Relaxed structures: R-3m Ca2AsI(0001) on P63/mmc WS2(0001)

4 cells of Ca2AsI(0001) on 7 of WS2(0001), with [2-1-10] along [5-4-10]; the film is strained by −4.2% and −4.2% in the plane and +3.1% along its normal. The learned potential PET-MAD placed the film on the substrate, for up to three pairs of terminations. DFT then relaxed up to 6 Å on each side of the interface, with the rest of the substrate held and the rest of the film rigid, and the same atoms of each slab alone.

The interface (12 As, 24 Ca, 12 I, 56 S and 28 W atoms), relaxed in r2SCAN+rVV10:
132
Lattice="-1.5837 8.2292 0 -6.3348 -5.4861 0 0 0 61.44" pbc="T T F"
S -6.334 -1.83 6.884
S -3.166 -1.83 6.884
S -4.75 0.913 6.884
S -1.583 0.913 6.884
S -6.334 3.656 6.884
S -3.166 3.656 6.884
S -1.583 6.4 6.884
W -6.335 -3.659 8.446
W -4.752 -0.916 8.446
W -1.584 -0.916 8.446
W -6.335 1.827 8.446
W -3.168 1.827 8.446
W -4.752 4.57 8.446
W -1.584 4.57 8.446
S -6.335 -1.829 10.008
S -3.167 -1.829 10.008
S -4.751 0.914 10.008
S -1.584 0.914 10.008
S -6.335 3.657 10.008
S -3.167 3.657 10.008
S -1.584 6.4 10.008
S -6.335 -3.657 13.061
S -4.751 -0.914 13.061
S -1.584 -0.914 13.061
S -6.335 1.829 13.061
S -3.167 1.829 13.061
S -4.751 4.572 13.061
S -1.584 4.572 13.061
W -6.335 -1.829 14.623
W -3.167 -1.829 14.623
W -4.751 0.914 14.623
W -1.584 0.914 14.623
W -6.335 3.657 14.623
W -3.167 3.657 14.623
W -1.584 6.401 14.623
S -6.335 -3.657 16.184
S -4.751 -0.914 16.184
S -1.584 -0.914 16.184
S -6.335 1.829 16.184
S -3.167 1.829 16.184
S -4.751 4.572 16.184
S -1.584 4.572 16.184
S -6.335 -1.829 19.271
S -3.167 -1.829 19.271
S -4.751 0.914 19.271
S -1.584 0.914 19.271
S -6.335 3.657 19.271
S -3.167 3.657 19.271
S -1.584 6.401 19.271
W -6.335 -3.657 20.832
W -4.751 -0.914 20.832
W -1.584 -0.914 20.832
W -6.335 1.829 20.832
W -3.167 1.829 20.832
W -4.751 4.572 20.832
W -1.584 4.572 20.832
S -6.335 -1.829 22.394
S -3.167 -1.829 22.394
S -4.751 0.914 22.394
S -1.584 0.914 22.394
S -6.335 3.657 22.394
S -3.167 3.657 22.394
S -1.584 6.401 22.394
S -6.315 -3.656 25.465
S -4.731 -0.915 25.467
S -1.568 -0.915 25.466
S -6.316 1.834 25.467
S -3.15 1.83 25.463
S -4.733 4.574 25.467
S -1.563 4.574 25.463
W -6.316 -1.828 27.028
W -3.148 -1.829 27.032
W -4.733 0.915 27.027
W -1.567 0.915 27.026
W -6.316 3.66 27.033
W -3.147 3.657 27.027
W -1.565 6.403 27.026
S -6.323 -3.657 28.59
S -4.733 -0.912 28.595
S -1.564 -0.912 28.595
S -6.316 1.83 28.596
S -3.15 1.827 28.588
S -4.725 4.57 28.592
S -1.562 4.579 28.583
I -4.725 -3.351 31.997
I -2.378 3.443 31.998
Ca -6.321 -1.549 34.079
Ca -3.938 5.307 34.08
Ca -7.022 2.807 34.243
Ca -3.072 1.413 34.253
As -1.519 5.896 35.538
As -3.9 -0.975 35.55
As -0.73 1.777 35.769
As -4.686 3.147 35.77
Ca -1.538 -0.559 37.114
Ca -5.497 0.813 37.114
Ca -4.673 -3.211 37.187
Ca -2.295 3.653 37.182
I -6.27 -1.42 39.452
I -3.103 1.323 39.452
I -7.062 2.694 39.452
I -3.895 5.437 39.452
Ca -3.895 -0.962 41.758
Ca -0.728 1.781 41.758
Ca -4.687 3.153 41.758
Ca -1.52 5.896 41.758
As -4.686 -3.248 43.269
As -1.519 -0.504 43.269
As -5.478 0.867 43.269
As -2.311 3.61 43.269
Ca -6.271 -1.418 44.777
Ca -3.103 1.325 44.777
Ca -7.063 2.697 44.777
Ca -3.895 5.44 44.777
I -3.895 -0.963 47.084
I -0.727 1.78 47.084
I -4.686 3.151 47.084
I -1.519 5.895 47.084
Ca -4.704 -3.302 49.334
Ca -2.329 3.556 49.334
Ca -1.501 -0.449 49.403
Ca -5.46 0.922 49.403
As -6.27 -1.423 50.758
As -3.894 5.434 50.758
As -3.102 1.328 50.989
As -7.061 2.7 50.989
Ca -3.932 -1.075 52.3
Ca -1.556 5.783 52.3
Ca -0.682 1.916 52.476
Ca -4.641 3.287 52.476
I -4.643 -3.114 54.56
I -2.267 3.744 54.56

The strained slab of R-3m Ca2AsI(0001) alone (12 As, 24 Ca and 12 I atoms), relaxed in r2SCAN+rVV10:
48
Lattice="-1.5837 8.2292 0 -6.3348 -5.4861 0 0 0 35.84" pbc="T T F"
I -4.731 -3.387 6.629
I -2.356 3.47 6.629
Ca -6.312 -1.552 8.726
Ca -3.936 5.306 8.726
Ca -3.058 1.438 8.905
Ca -7.018 2.81 8.905
As -3.891 -0.964 10.193
As -1.515 5.894 10.193
As -0.722 1.784 10.429
As -4.681 3.155 10.429
Ca -4.665 -3.199 11.838
Ca -1.532 -0.556 11.764
Ca -5.492 0.815 11.764
Ca -2.29 3.659 11.838
I -6.265 -1.415 14.106
I -3.097 1.328 14.106
I -7.056 2.7 14.106
I -3.889 5.443 14.106
Ca -3.89 -0.957 16.413
Ca -0.722 1.786 16.413
Ca -4.682 3.158 16.413
Ca -1.514 5.901 16.413
As -4.681 -3.242 17.923
As -1.513 -0.499 17.923
As -5.473 0.873 17.923
As -2.305 3.616 17.923
Ca -6.265 -1.413 19.432
Ca -3.098 1.331 19.432
Ca -7.057 2.702 19.432
Ca -3.89 5.445 19.432
I -3.889 -0.958 21.739
I -0.722 1.785 21.739
I -4.681 3.157 21.739
I -1.513 5.9 21.739
Ca -4.699 -3.296 23.989
Ca -2.323 3.561 23.989
Ca -1.495 -0.444 24.058
Ca -5.455 0.927 24.058
As -6.264 -1.418 25.412
As -3.889 5.44 25.412
As -3.096 1.333 25.643
As -7.055 2.705 25.643
Ca -3.926 -1.069 26.955
Ca -1.551 5.788 26.955
Ca -0.676 1.921 27.13
Ca -4.636 3.293 27.13
I -4.637 -3.108 29.215
I -2.262 3.749 29.215
